Relaxed structures from a DFT study of interstitial Si at the Si core of the basal 90° Shockley partial in SiC (P63mc)

They can include metastable forms and reference structures, such as a clean host or a free molecule. Learned potentials proposed many of the starting structures, and made any amorphous part.

The defect in the dipole's cell (C448Si449, charge +2), relaxed in r2SCAN:
897
Lattice="19.5527 -20.1928 -1.5565 17.7566 20.1928 1.5522 0 0 12.3107" pbc="T T T"
Si 8.975 -2.387 -0.185
C 8.89 -5.506 -0.065
C 17.594 -17.964 -0.001
Si 19.386 -17.34 0
C 19.461 -15.448 -0.005
Si 15.95 -14.791 -0.005
Si 21.251 -14.822 -0.008
C 15.972 -12.904 -0.009
C 21.286 -12.92 -0.012
Si 14.21 -12.272 -0.011
Si 19.516 -12.286 -0.01
Si 24.855 -12.311 -0.02
C 14.205 -10.403 -0.014
C 19.522 -10.395 -0.011
C 24.866 -10.396 -0.015
Si 12.43 -9.791 -0.018
Si 17.744 -9.765 -0.011
Si 23.086 -9.755 -0.013
Si 28.434 -9.764 -0.019
C 12.411 -7.92 -0.022
C 17.72 -7.873 -0.011
C 23.079 -7.839 -0.011
C 28.443 -7.828 -0.015
Si 8.883 -7.353 -0.039
Si 14.17 -7.284 -0.014
Si 19.488 -7.242 -0.01
Si 24.861 -7.198 -0.011
Si 30.238 -7.212 -0.02
C 14.128 -5.408 -0.01
C 19.434 -5.351 -0.008
C 24.836 -5.272 -0.008
C 30.266 -5.289 -0.024
Si 10.644 -4.888 -0.021
Si 5.412 -4.813 -0.022
Si 15.871 -4.75 -0.007
Si 21.196 -4.71 -0.01
Si 32.094 -4.698 -0.008
Si 26.625 -4.607 0.01
C 10.653 -3.058 -0.01
C 5.495 -2.928 -0.018
C 15.77 -2.858 0.001
C 21.078 -2.813 -0.009
C 32.179 -2.794 -0.004
C 26.586 -2.612 0.05
Si 13.984 -2.255 0.003
Si 3.796 -2.239 0.014
Si 19.252 -2.2 -0.004
Si 24.649 -2.116 0.009
Si 30.405 -2.119 -0.003
C 13.78 -0.368 0.028
C 19.034 -0.315 0.004
C 36.019 -0.304 0.009
Si 32.571 0.364 0.036
C 4.062 -0.346 0.076
C 30.763 -0.237 0.054
Si 5.938 0.243 0.126
Si 11.986 0.228 0.071
Si 27.141 0.38 1.002
Si 9.404 0.203 1.202
C 8.074 -3.029 1.363
C 8.967 2.095 1.414
C 20.243 -17.979 1.542
C 22.125 -15.465 1.533
C 16.815 -15.429 1.534
Si 23.925 -14.851 1.523
Si 18.595 -14.805 1.532
C 13.326 -12.883 1.529
C 18.626 -12.91 1.529
C 23.956 -12.938 1.521
Si 16.862 -12.278 1.529
Si 22.182 -12.295 1.526
C 11.548 -10.414 1.521
C 16.861 -10.397 1.527
C 22.192 -10.393 1.526
C 27.54 -10.407 1.52
Si 9.772 -9.807 1.516
Si 15.085 -9.775 1.526
Si 20.409 -9.762 1.528
Si 25.761 -9.756 1.523
C 9.764 -7.946 1.507
C 15.062 -7.895 1.524
C 20.392 -7.861 1.529
C 25.763 -7.828 1.526
Si 11.529 -7.326 1.523
Si 16.823 -7.257 1.528
Si 22.166 -7.227 1.528
Si 27.549 -7.189 1.526
C 6.258 -5.458 1.515
C 11.508 -5.467 1.528
C 16.77 -5.372 1.531
C 22.119 -5.328 1.529
C 27.558 -5.253 1.533
Si 8.031 -4.878 1.456
Si 13.24 -4.788 1.528
Si 18.522 -4.728 1.531
Si 23.889 -4.679 1.529
Si 29.399 -4.669 1.532
C 2.895 -2.872 1.544
C 13.165 -2.898 1.541
C 18.408 -2.834 1.536
C 23.777 -2.777 1.529
C 29.482 -2.769 1.543
Si 6.375 -2.359 1.527
Si 11.394 -2.312 1.525
Si 16.602 -2.218 1.542
Si 21.928 -2.178 1.53
Si 33.139 -2.178 1.546
C 21.686 -0.292 1.528
Si 19.875 0.33 1.537
Si 24.964 0.531 1.493
C 14.376 2.177 1.55
C 19.714 2.221 1.537
C 24.897 2.381 1.533
Si 5.188 2.797 1.547
Si 10.75 2.757 1.515
Si 16.143 2.823 1.545
Si 21.449 2.87 1.533
C 5.252 4.698 1.537
C 10.686 4.66 1.53
C 16.062 4.713 1.54
C 21.389 4.75 1.536
C 26.678 4.796 1.541
C 31.927 4.78 1.549
Si 7.059 5.307 1.509
Si 12.466 5.316 1.538
Si 17.829 5.358 1.539
Si 23.135 5.409 1.535
Si 28.431 5.454 1.545
C 7.079 7.231 1.526
C 12.443 7.227 1.539
C 17.795 7.251 1.539
C 23.116 7.281 1.535
C 28.424 7.312 1.539
Si 10.654 7.853 1.536
Si 16.009 7.871 1.54
Si 21.336 7.89 1.537
Si 26.651 7.914 1.534
C 10.658 9.774 1.54
C 16.007 9.765 1.542
C 21.329 9.764 1.538
C 26.644 9.77 1.53
Si 14.23 10.401 1.543
Si 19.557 10.397 1.541
Si 24.867 10.383 1.534
C 24.867 12.248 1.532
C 14.253 12.309 1.547
C 19.574 12.286 1.544
Si 16.044 12.928 1.547
Si 21.349 12.898 1.541
C 21.393 14.779 1.543
Si 27.692 -2.148 1.64
C 11.153 -0.423 1.592
C 1.354 -0.317 1.559
C 16.384 -0.332 1.561
C 33.407 -0.285 1.555
Si 3.162 0.302 1.573
Si 14.561 0.284 1.584
Si 35.199 0.336 1.553
Si 30.008 0.392 1.625
C 3.36 2.194 1.556
C 30.093 2.287 1.571
Si 26.658 2.94 1.577
Si 31.883 2.9 1.56
C 16.101 14.823 1.552
Si 17.899 15.448 1.552
C 18.012 17.345 1.561
Si 16.267 17.993 1.562
C 6.748 -0.524 1.76
C 28.307 -0.338 2.084
C 8.278 -0.528 2.473
Si 8.809 -2.358 2.906
Si 8.882 -7.34 3.042
C 8.879 -5.482 3.018
Si 10.618 -4.832 3.048
C 24.333 -0.249 3.045
Si 7.943 2.718 2.973
C 7.955 4.642 3.026
C 17.591 -17.963 3.078
Si 19.383 -17.338 3.078
C 19.459 -15.446 3.072
Si 15.962 -14.775 3.073
Si 21.249 -14.821 3.069
C 15.98 -12.894 3.069
C 21.285 -12.919 3.066
Si 14.213 -12.273 3.068
Si 19.515 -12.286 3.068
Si 24.857 -12.313 3.058
C 14.207 -10.405 3.065
C 19.521 -10.395 3.067
C 24.868 -10.398 3.062
Si 12.432 -9.795 3.061
Si 17.743 -9.766 3.067
Si 23.085 -9.759 3.065
Si 28.434 -9.764 3.06
C 12.417 -7.929 3.057
C 17.719 -7.874 3.067
C 23.075 -7.846 3.067
C 28.444 -7.829 3.066
Si 14.172 -7.285 3.062
Si 19.487 -7.243 3.068
Si 24.855 -7.207 3.066
Si 30.239 -7.212 3.074
C 14.131 -5.409 3.063
C 19.433 -5.352 3.07
C 24.826 -5.291 3.067
C 30.269 -5.288 3.086
Si 5.412 -4.818 3.064
Si 15.87 -4.748 3.07
Si 21.195 -4.711 3.069
Si 32.099 -4.7 3.079
Si 26.614 -4.642 3.069
C 5.5 -2.942 3.074
C 10.575 -2.939 3.056
C 15.765 -2.856 3.077
C 21.079 -2.814 3.071
C 32.195 -2.799 3.094
C 26.558 -2.708 3.067
Si 3.791 -2.248 3.084
Si 13.974 -2.249 3.085
Si 19.255 -2.201 3.075
Si 24.659 -2.134 3.05
Si 30.432 -2.108 3.098
C 3.977 -0.35 3.116
C 13.692 -0.368 3.139
C 19.047 -0.315 3.077
C 36.03 -0.304 3.097
C 30.866 -0.233 3.115
Si 5.77 0.24 3.149
Si 0.526 0.321 3.106
Si 17.237 0.311 3.087
Si 22.501 0.359 3.067
Si 32.615 0.367 3.102
C 6.072 2.131 3.07
C 11.658 2.119 3.086
C 17.062 2.204 3.08
C 22.34 2.247 3.075
C 27.548 2.346 3.142
C 32.729 2.26 3.094
Si 2.498 2.832 3.098
Si 13.446 2.783 3.089
Si 18.811 2.845 3.076
Si 24.046 2.943 3.088
Si 34.508 2.877 3.089
Si 29.299 3.007 3.102
C 13.373 4.681 3.079
C 18.735 4.731 3.076
C 24.024 4.803 3.082
C 29.304 4.849 3.083
Si 9.758 5.278 3.064
Si 15.151 5.336 3.08
Si 20.489 5.378 3.074
Si 25.779 5.438 3.077
Si 31.08 5.442 3.086
C 9.758 7.209 3.074
C 15.12 7.239 3.079
C 20.46 7.263 3.075
C 25.771 7.3 3.071
Si 7.979 7.861 3.068
Si 13.331 7.86 3.08
Si 18.678 7.88 3.077
Si 23.991 7.905 3.072
Si 29.312 7.921 3.078
C 13.332 9.768 3.082
C 18.672 9.765 3.079
C 23.984 9.767 3.073
Si 11.554 10.417 3.08
Si 16.898 10.399 3.081
Si 22.21 10.391 3.076
C 11.571 12.344 3.083
C 16.921 12.297 3.085
C 22.218 12.269 3.078
Si 13.371 12.947 3.085
Si 18.702 12.917 3.084
Si 23.991 12.869 3.071
C 13.418 14.85 3.09
C 18.758 14.807 3.088
Si 20.544 15.427 3.085
Si 15.233 15.463 3.092
C 15.342 17.362 3.099
Si 18.921 17.978 3.1
Si 11.815 0.219 3.187
Si 27.943 0.571 3.626
Si 8.341 0.213 4.294
C 8.06 -3.009 4.496
C 8.796 2.081 4.504
C 20.239 -17.978 4.617
C 22.123 -15.464 4.607
C 16.811 -15.432 4.612
Si 18.593 -14.807 4.612
Si 23.924 -14.85 4.598
C 13.323 -12.889 4.607
C 18.625 -12.912 4.608
C 23.955 -12.938 4.597
Si 16.861 -12.279 4.609
Si 22.181 -12.296 4.603
C 11.549 -10.412 4.6
C 16.86 -10.398 4.607
C 22.191 -10.395 4.604
C 27.54 -10.41 4.596
Si 9.772 -9.808 4.592
Si 15.085 -9.775 4.605
Si 20.41 -9.762 4.606
Si 25.761 -9.759 4.601
C 9.765 -7.948 4.58
C 15.061 -7.893 4.603
C 20.392 -7.86 4.606
C 25.761 -7.832 4.604
Si 11.527 -7.323 4.587
Si 16.822 -7.257 4.606
Si 22.167 -7.227 4.606
Si 27.547 -7.192 4.606
C 6.259 -5.464 4.596
C 11.507 -5.461 4.581
C 16.768 -5.373 4.608
C 22.122 -5.326 4.607
C 27.538 -5.253 4.613
Si 8.022 -4.869 4.555
Si 13.246 -4.799 4.603
Si 18.52 -4.729 4.608
Si 23.897 -4.678 4.608
Si 29.345 -4.616 4.611
C 2.898 -2.867 4.625
C 13.18 -2.92 4.613
C 18.404 -2.836 4.61
C 23.805 -2.765 4.608
C 29.342 -2.621 4.618
Si 11.413 -2.365 4.626
Si 6.38 -2.3 4.61
Si 16.602 -2.218 4.615
Si 21.937 -2.179 4.609
Si 33.153 -2.177 4.624
Si 27.379 -2.104 4.648
C 16.395 -0.333 4.621
C 21.692 -0.295 4.606
C 33.407 -0.284 4.642
Si 14.585 0.286 4.638
Si 19.875 0.329 4.614
Si 35.195 0.338 4.638
Si 25.072 0.409 4.604
Si 30.052 0.555 4.59
C 3.374 2.189 4.64
C 14.391 2.18 4.621
C 19.709 2.221 4.615
C 24.944 2.299 4.613
C 30.167 2.407 4.637
Si 10.68 2.684 4.599
Si 5.208 2.782 4.631
Si 16.15 2.826 4.618
Si 21.442 2.871 4.611
Si 26.648 3 4.627
Si 31.922 2.951 4.632
C 10.654 4.62 4.609
C 5.259 4.688 4.617
C 16.067 4.715 4.616
C 21.386 4.753 4.611
C 26.658 4.843 4.623
C 31.95 4.815 4.625
Si 7.066 5.293 4.588
Si 12.449 5.295 4.615
Si 17.831 5.359 4.615
Si 23.127 5.427 4.61
Si 28.426 5.458 4.624
C 7.081 7.223 4.603
C 12.435 7.216 4.616
C 17.797 7.252 4.616
C 23.111 7.294 4.611
C 28.425 7.317 4.619
Si 10.652 7.853 4.613
Si 16.01 7.871 4.617
Si 21.333 7.896 4.613
Si 26.65 7.919 4.611
C 10.658 9.774 4.617
C 16.007 9.766 4.619
C 21.326 9.768 4.615
C 26.642 9.773 4.606
Si 14.23 10.403 4.62
Si 19.555 10.398 4.618
Si 24.867 10.387 4.61
C 14.254 12.31 4.623
C 19.572 12.286 4.622
C 24.867 12.254 4.608
Si 16.045 12.928 4.624
Si 21.347 12.898 4.619
C 16.102 14.823 4.629
C 21.391 14.778 4.622
Si 17.9 15.449 4.629
C 18.015 17.347 4.638
Si 16.271 17.992 4.641
C 6.596 -0.404 4.69
C 1.37 -0.318 4.655
Si 3.19 0.298 4.675
C 11.022 -0.536 4.836
C 26.807 -0.265 4.766
C 9.482 -0.556 5.514
Si 8.975 -2.387 5.971
Si 15.947 -14.793 6.149
Si 21.25 -14.824 6.148
C 15.971 -12.906 6.146
C 21.286 -12.921 6.144
Si 14.207 -12.275 6.146
Si 19.516 -12.288 6.146
Si 24.855 -12.313 6.135
C 14.204 -10.405 6.143
C 19.521 -10.396 6.145
C 24.866 -10.399 6.14
Si 12.429 -9.79 6.139
Si 17.743 -9.766 6.145
Si 23.083 -9.76 6.143
Si 28.435 -9.768 6.136
C 12.41 -7.919 6.134
C 17.719 -7.874 6.145
C 23.074 -7.848 6.145
C 28.446 -7.838 6.14
Si 8.883 -7.353 6.117
Si 14.17 -7.283 6.142
Si 19.486 -7.244 6.145
Si 24.855 -7.211 6.144
Si 30.239 -7.214 6.136
C 8.89 -5.506 6.091
C 14.128 -5.408 6.146
C 19.431 -5.353 6.147
C 24.825 -5.296 6.148
C 30.267 -5.291 6.134
Si 10.644 -4.888 6.135
Si 5.412 -4.813 6.134
Si 15.871 -4.75 6.148
Si 21.192 -4.712 6.145
Si 32.093 -4.697 6.147
C 10.653 -3.058 6.146
C 5.495 -2.928 6.138
C 21.071 -2.816 6.142
C 32.18 -2.791 6.148
Si 19.249 -2.201 6.148
Si 30.406 -2.114 6.142
C 19.03 -0.315 6.149
C 30.737 -0.224 6.145
C 11.685 2.12 6.141
C 22.332 2.251 6.146
Si 7.954 2.722 6.092
Si 24.036 2.955 6.132
C 7.959 4.645 6.126
C 24.018 4.814 6.14
Si 9.759 5.282 6.144
Si 25.765 5.468 6.148
Si 7.979 7.86 6.145
C 17.587 -17.965 6.156
Si 19.383 -17.341 6.156
C 19.459 -15.449 6.151
Si 26.615 -4.651 6.168
C 15.77 -2.859 6.155
C 26.559 -2.718 6.208
Si 13.984 -2.255 6.158
Si 3.796 -2.239 6.17
Si 24.648 -2.13 6.173
C 13.78 -0.367 6.182
C 4.062 -0.346 6.233
C 36.02 -0.304 6.177
C 24.294 -0.241 6.156
Si 11.986 0.228 6.226
Si 0.513 0.323 6.183
Si 17.22 0.311 6.163
Si 22.486 0.361 6.153
Si 32.555 0.369 6.157
C 6.103 2.14 6.186
C 17.056 2.204 6.16
C 32.719 2.257 6.169
C 27.505 2.374 6.17
Si 2.494 2.834 6.173
Si 13.459 2.794 6.152
Si 18.807 2.845 6.154
Si 34.503 2.872 6.169
Si 29.289 2.975 6.17
C 13.379 4.688 6.154
C 18.733 4.731 6.154
C 29.292 4.829 6.166
Si 15.154 5.339 6.154
Si 20.488 5.379 6.151
Si 31.072 5.433 6.161
C 9.759 7.211 6.151
C 15.122 7.24 6.155
C 20.46 7.264 6.153
C 25.764 7.321 6.15
Si 13.333 7.858 6.154
Si 18.678 7.881 6.155
Si 23.986 7.913 6.151
Si 29.312 7.924 6.157
C 13.334 9.765 6.157
C 18.671 9.766 6.157
C 23.981 9.773 6.15
Si 11.557 10.41 6.157
Si 16.897 10.399 6.159
Si 22.208 10.394 6.154
C 11.577 12.331 6.161
C 16.92 12.297 6.163
C 22.217 12.27 6.156
Si 13.374 12.944 6.164
Si 18.702 12.918 6.162
Si 23.991 12.866 6.15
C 13.425 14.846 6.17
C 18.758 14.808 6.167
Si 20.544 15.429 6.165
Si 15.236 15.462 6.17
C 15.35 17.361 6.178
Si 18.923 17.979 6.182
Si 5.938 0.243 6.282
Si 27.358 0.554 6.289
Si 9.405 0.203 7.357
C 8.074 -3.03 7.518
Si 8.031 -4.878 7.612
C 28.236 -0.289 7.621
C 8.967 2.094 7.569
C 20.239 -17.98 7.697
C 22.124 -15.466 7.688
C 16.808 -15.434 7.688
Si 23.924 -14.852 7.679
Si 18.591 -14.807 7.687
C 13.321 -12.894 7.684
C 18.624 -12.913 7.684
C 23.955 -12.939 7.677
Si 16.86 -12.28 7.684
Si 22.181 -12.297 7.682
C 11.548 -10.415 7.679
C 16.86 -10.399 7.682
C 22.191 -10.395 7.682
C 27.541 -10.409 7.676
Si 9.772 -9.808 7.674
Si 15.085 -9.777 7.682
Si 20.408 -9.764 7.684
Si 25.761 -9.761 7.679
C 9.764 -7.946 7.663
C 15.062 -7.896 7.68
C 20.389 -7.863 7.684
C 25.762 -7.836 7.682
Si 11.529 -7.326 7.679
Si 16.822 -7.258 7.684
Si 22.163 -7.232 7.683
Si 27.552 -7.205 7.681
C 6.259 -5.458 7.671
C 11.508 -5.467 7.683
C 16.769 -5.373 7.686
C 22.112 -5.334 7.684
C 27.562 -5.285 7.684
Si 13.24 -4.788 7.684
Si 18.521 -4.728 7.687
Si 23.882 -4.688 7.682
Si 29.392 -4.674 7.687
C 2.895 -2.872 7.7
C 13.166 -2.898 7.696
C 18.406 -2.834 7.69
C 23.756 -2.788 7.677
C 29.465 -2.77 7.692
Si 6.376 -2.359 7.683
Si 11.394 -2.312 7.681
Si 16.601 -2.217 7.697
Si 21.914 -2.178 7.681
Si 27.664 -2.157 7.676
Si 33.126 -2.179 7.698
C 11.153 -0.422 7.747
C 1.354 -0.318 7.718
C 16.382 -0.332 7.714
C 21.648 -0.294 7.673
C 33.357 -0.283 7.708
Si 3.162 0.302 7.73
Si 14.56 0.284 7.738
Si 19.857 0.329 7.686
Si 35.174 0.337 7.71
Si 29.966 0.403 7.697
Si 24.998 0.566 7.685
C 3.359 2.194 7.712
C 14.375 2.177 7.704
C 19.707 2.222 7.691
C 30.091 2.283 7.7
C 24.885 2.415 7.682
Si 5.188 2.796 7.703
Si 10.75 2.757 7.67
Si 16.142 2.823 7.699
Si 21.442 2.874 7.687
Si 31.875 2.898 7.703
Si 26.626 3.051 7.683
C 5.252 4.698 7.692
C 10.687 4.66 7.685
C 16.062 4.713 7.695
C 21.386 4.754 7.69
C 31.922 4.777 7.701
C 26.654 4.875 7.689
Si 7.059 5.307 7.664
Si 12.467 5.315 7.693
Si 17.829 5.358 7.693
Si 23.13 5.417 7.689
Si 28.426 5.465 7.698
C 7.079 7.23 7.681
C 12.443 7.226 7.694
C 17.796 7.252 7.694
C 23.114 7.288 7.691
C 28.425 7.321 7.696
Si 10.655 7.851 7.692
Si 16.009 7.87 7.696
Si 21.335 7.893 7.692
Si 26.649 7.92 7.692
C 10.659 9.771 7.695
C 16.007 9.765 7.698
C 21.327 9.767 7.693
C 26.643 9.775 7.687
Si 14.23 10.401 7.698
Si 19.556 10.398 7.696
Si 24.865 10.386 7.689
C 24.866 12.249 7.687
C 14.253 12.309 7.703
C 19.573 12.287 7.7
Si 16.044 12.928 7.703
Si 21.348 12.9 7.696
C 16.101 14.823 7.709
C 21.392 14.78 7.699
Si 17.899 15.448 7.708
C 18.012 17.345 7.718
Si 16.268 17.992 7.719
C 6.749 -0.524 7.916
C 8.279 -0.528 8.628
Si 27.151 0.555 8.799
Si 8.81 -2.358 9.061
Si 7.944 2.718 9.128
C 17.581 -17.964 9.232
Si 19.378 -17.34 9.233
C 19.456 -15.448 9.227
Si 15.958 -14.779 9.227
Si 21.247 -14.822 9.225
C 15.978 -12.898 9.224
C 21.284 -12.92 9.222
Si 14.21 -12.279 9.223
Si 19.514 -12.287 9.223
Si 24.857 -12.314 9.214
C 14.206 -10.409 9.22
C 19.521 -10.396 9.223
C 24.867 -10.399 9.218
Si 12.432 -9.796 9.217
Si 17.742 -9.767 9.222
Si 23.084 -9.76 9.22
Si 28.434 -9.765 9.218
C 12.417 -7.93 9.213
C 17.719 -7.875 9.223
C 23.074 -7.848 9.222
C 28.443 -7.832 9.225
Si 8.883 -7.341 9.198
Si 14.172 -7.285 9.217
Si 19.487 -7.244 9.223
Si 24.854 -7.209 9.22
Si 30.238 -7.214 9.23
C 8.879 -5.482 9.174
C 14.131 -5.409 9.219
C 19.432 -5.353 9.225
C 24.823 -5.296 9.218
C 30.265 -5.291 9.241
Si 5.412 -4.819 9.22
Si 10.618 -4.832 9.203
Si 15.87 -4.748 9.225
Si 21.193 -4.712 9.224
Si 26.612 -4.651 9.198
Si 32.092 -4.699 9.233
C 5.5 -2.942 9.229
C 10.576 -2.939 9.211
C 15.766 -2.855 9.233
C 21.074 -2.815 9.226
C 32.177 -2.793 9.245
C 26.553 -2.728 9.155
Si 3.791 -2.249 9.239
Si 13.974 -2.249 9.24
Si 19.251 -2.199 9.229
Si 24.632 -2.129 9.186
Si 30.402 -2.124 9.245
C 19.034 -0.314 9.23
C 24.222 -0.249 9.179
Si 17.231 0.312 9.241
Si 22.449 0.357 9.207
Si 32.549 0.368 9.249
C 6.072 2.131 9.225
C 11.659 2.119 9.241
C 17.059 2.205 9.236
C 22.324 2.25 9.228
C 32.711 2.256 9.243
C 27.492 2.351 9.19
Si 13.446 2.782 9.244
Si 18.808 2.846 9.231
Si 34.498 2.872 9.242
Si 24.029 2.952 9.233
Si 29.272 2.955 9.225
C 7.955 4.642 9.182
C 13.374 4.681 9.234
C 18.734 4.731 9.231
C 24.017 4.81 9.239
C 29.289 4.814 9.233
Si 9.759 5.278 9.22
Si 15.151 5.336 9.235
Si 20.488 5.379 9.23
Si 31.068 5.426 9.238
Si 25.769 5.453 9.237
C 9.759 7.208 9.229
C 15.12 7.239 9.235
C 20.46 7.264 9.231
C 25.767 7.31 9.235
Si 7.979 7.86 9.224
Si 13.331 7.859 9.235
Si 18.678 7.881 9.233
Si 23.988 7.909 9.231
Si 29.311 7.92 9.235
C 13.332 9.767 9.237
C 18.671 9.766 9.235
C 23.983 9.77 9.229
Si 11.554 10.415 9.235
Si 16.898 10.399 9.237
Si 22.209 10.393 9.232
C 11.57 12.343 9.239
C 16.921 12.297 9.241
C 22.218 12.27 9.234
Si 13.37 12.948 9.241
Si 18.702 12.918 9.24
Si 23.991 12.869 9.227
C 18.758 14.807 9.245
C 13.416 14.852 9.246
Si 20.544 15.427 9.242
Si 15.23 15.465 9.247
C 3.979 -0.351 9.271
C 13.693 -0.367 9.295
C 36.013 -0.303 9.25
C 30.726 -0.233 9.257
Si 5.771 0.24 9.305
Si 11.815 0.219 9.343
Si 0.518 0.321 9.261
Si 2.496 2.831 9.254
C 15.334 17.366 9.255
Si 18.92 17.978 9.257
C 26.736 -0.279 10.355
Si 8.341 0.213 10.45
Si 9.773 -9.81 10.748
C 9.766 -7.949 10.736
Si 11.528 -7.324 10.742
C 11.507 -5.461 10.736
Si 8.022 -4.869 10.71
C 8.06 -3.009 10.651
Si 27.37 -2.087 10.716
Si 25.023 0.396 10.707
C 8.797 2.081 10.659
Si 26.63 2.963 10.747
Si 7.066 5.293 10.744
C 20.238 -17.978 10.77
C 22.123 -15.464 10.762
C 16.81 -15.433 10.768
Si 18.593 -14.807 10.767
Si 23.924 -14.849 10.754
C 13.323 -12.892 10.763
C 18.625 -12.912 10.764
C 23.955 -12.937 10.753
Si 16.861 -12.279 10.764
Si 22.181 -12.295 10.759
C 11.549 -10.418 10.755
C 16.86 -10.398 10.762
C 22.192 -10.393 10.76
C 27.539 -10.409 10.753
Si 15.085 -9.775 10.759
Si 20.41 -9.761 10.761
Si 25.761 -9.757 10.757
C 15.061 -7.893 10.758
C 20.393 -7.859 10.762
C 25.761 -7.828 10.76
Si 16.822 -7.257 10.761
Si 22.168 -7.225 10.761
Si 27.544 -7.184 10.762
C 6.259 -5.465 10.752
C 16.769 -5.372 10.764
C 22.124 -5.323 10.762
C 27.533 -5.235 10.764
Si 13.246 -4.799 10.758
Si 18.521 -4.728 10.765
Si 23.899 -4.673 10.759
Si 29.342 -4.613 10.764
C 2.897 -2.867 10.78
C 13.18 -2.92 10.768
C 18.406 -2.834 10.768
C 23.805 -2.764 10.758
C 29.337 -2.618 10.766
Si 11.414 -2.365 10.781
Si 6.38 -2.3 10.765
Si 16.603 -2.218 10.772
Si 21.931 -2.176 10.761
Si 33.138 -2.179 10.778
C 6.597 -0.404 10.846
C 1.369 -0.318 10.806
C 16.396 -0.332 10.78
C 21.656 -0.295 10.757
C 33.363 -0.282 10.789
Si 3.189 0.297 10.829
Si 14.586 0.286 10.796
Si 19.858 0.329 10.769
Si 35.174 0.338 10.787
Si 30.089 0.532 10.816
C 3.373 2.188 10.795
C 14.391 2.18 10.778
C 19.704 2.221 10.771
C 24.928 2.287 10.755
C 30.153 2.386 10.78
Si 10.681 2.684 10.754
Si 5.208 2.782 10.786
Si 16.15 2.826 10.775
Si 21.437 2.873 10.766
Si 31.914 2.945 10.782
C 10.654 4.62 10.765
C 5.259 4.687 10.772
C 16.067 4.714 10.772
C 21.385 4.754 10.769
C 26.663 4.81 10.771
C 31.944 4.808 10.78
Si 12.449 5.295 10.77
Si 17.831 5.359 10.771
Si 23.127 5.424 10.77
Si 28.428 5.438 10.775
C 7.081 7.222 10.759
C 12.435 7.216 10.772
C 17.797 7.252 10.772
C 23.111 7.291 10.77
C 28.425 7.302 10.773
Si 10.652 7.852 10.768
Si 16.01 7.871 10.773
Si 21.333 7.894 10.771
Si 26.651 7.912 10.772
C 10.658 9.773 10.773
C 16.007 9.765 10.775
C 21.327 9.767 10.771
C 26.644 9.767 10.765
Si 14.23 10.403 10.775
Si 19.555 10.398 10.774
Si 24.868 10.384 10.767
C 14.254 12.311 10.778
C 19.573 12.286 10.777
C 24.868 12.252 10.764
Si 16.044 12.929 10.78
Si 21.348 12.898 10.775
C 16.1 14.825 10.784
C 21.392 14.777 10.778
Si 17.899 15.45 10.785
C 18.01 17.348 10.794
Si 16.264 17.993 10.795
C 11.023 -0.536 10.991
Si 27.935 0.561 11.355
C 9.483 -0.556 11.669
Si 7.954 2.722 12.247
C 24.273 -0.247 12.273
Si 0.512 0.323 12.332
Si 17.222 0.311 12.324
Si 22.474 0.358 12.283
C 6.103 2.14 12.341
C 11.685 2.12 12.297
C 17.057 2.204 12.317
C 22.334 2.248 12.299
C 27.541 2.275 12.286
C 32.712 2.256 12.327
Si 2.494 2.834 12.327
Si 13.459 2.794 12.308
Si 18.808 2.844 12.312
Si 24.043 2.94 12.289
Si 34.5 2.872 12.327
Si 29.309 2.969 12.336
C 7.959 4.645 12.281
C 13.379 4.688 12.31
C 18.733 4.73 12.311
C 24.024 4.799 12.298
C 29.297 4.819 12.322
Si 9.759 5.282 12.299
Si 15.154 5.339 12.31
Si 20.488 5.378 12.309
Si 25.78 5.426 12.313
Si 31.076 5.43 12.319
C 9.759 7.211 12.306
C 15.122 7.24 12.311
C 20.459 7.263 12.309
C 25.772 7.291 12.31
Si 7.979 7.861 12.301
Si 13.332 7.858 12.31
Si 18.677 7.88 12.311
Si 23.992 7.902 12.308
Si 29.311 7.916 12.311
C 13.334 9.765 12.312
C 18.671 9.765 12.313
C 23.986 9.765 12.306
Si 11.557 10.411 12.312
Si 16.898 10.399 12.314
Si 22.211 10.39 12.309
C 11.577 12.331 12.317
C 16.92 12.297 12.318
C 22.219 12.267 12.311
Si 13.373 12.945 12.319
Si 18.702 12.918 12.317
Si 23.992 12.865 12.305
C 13.422 14.847 12.323
C 18.757 14.808 12.322
Si 20.544 15.429 12.32
Si 15.233 15.463 12.325
C 15.34 17.364 12.332
Si 18.922 17.979 12.336
